Relaxed crystal structures

PtHg (P4/mmm), relaxed in PBE:
{"group": "P4/mmm", "cell": {"a": 3.031, "c": 3.934}, "sites": [["Pt", "1a", 0, 0, 0], ["Hg", "1d", 0.5, 0.5, 0.5]]}

PdHg (P4/mmm), relaxed in PBE:
{"group": "P4/mmm", "cell": {"a": 3.073, "c": 3.811}, "sites": [["Pd", "1a", 0, 0, 0], ["Hg", "1d", 0.5, 0.5, 0.5]]}

CuHg4Te5 (Imm2), no spin, relaxed in PBE:
{"group": "Imm2", "cell": {"a": 4.571, "b": 23, "c": 6.47}, "sites": [["Cu", "2a", 0, 0, 0.007], ["Hg", "4d", 0, 0.1947, -0.0081], ["Hg", "4d", 0, 0.4066, 0.9947], ["Te", "2b", 0, 0.5, 0.7033], ["Te", "4d", 0, 0.0894, 0.7633], ["Te", "4d", 0, 0.3007, 0.7582]]}

CuHg3Te4 (I-42m), relaxed in PBE:
{"group": "I-42m", "cell": {"a": 6.453, "c": 12.833}, "sites": [["Cu", "2a", 0, 0, 0], ["Hg", "2b", 0, 0, 0.5], ["Hg", "4d", 0, 0.5, 0.25], ["Te", "8i", 0.2304, 0.2304, 0.1163]]}

Hg4AuTe5 (Imm2), no spin, relaxed in PBE:
{"group": "Imm2", "cell": {"a": 4.63, "b": 23.294, "c": 6.56}, "sites": [["Au", "2a", 0, 0, 0.007], ["Hg", "4d", 0, 0.1976, -0.0106], ["Hg", "4d", 0, 0.4027, 0.9961], ["Te", "2b", 0, 0.5, 0.7276], ["Te", "4d", 0, 0.0944, 0.7554], ["Te", "4d", 0, 0.3005, 0.7491]]}
